Relaxed crystal structures

NaV2O4 (Pmmn), relaxed in HSE06:
{"group": "Pmmn", "origin": 2, "cell": {"a": 5.94, "b": 11.341, "c": 4.972}, "sites": [["Na", "2a", 0.25, 0.25, 0.1556], ["Na", "2b", 0.25, 0.75, 0.4686], ["V", "4c", 0, 0, 0], ["V", "4e", 0.25, 0.0084, 0.5141], ["O", "4e", 0.25, 0.0945, 0.8197], ["O", "4e", 0.25, 0.5815, 0.1837], ["O", "8g", 0.0046, 0.5918, 0.6585]]}

NaGaVO4 (P2/c), relaxed in r2SCAN+U:
{"group": "P2/c", "cell": {"a": 5.77, "b": 5.139, "c": 12.543, "beta": 115.74}, "sites": [["Na", "2e", 0, 0.1234, 0.25], ["Na", "2f", 0.5, 0.5639, 0.25], ["Ga", "2a", 0, 0, 0], ["Ga", "2d", 0.5, 0, 0], ["V", "4g", 0.2362, 0.4956, 0.4854], ["O", "4g", 0.1011, 0.3507, 0.0929], ["O", "4g", 0.1713, 0.1642, 0.9097], ["O", "4g", 0.3223, 0.1743, 0.5826], ["O", "4g", 0.4026, 0.3532, 0.4057]]}
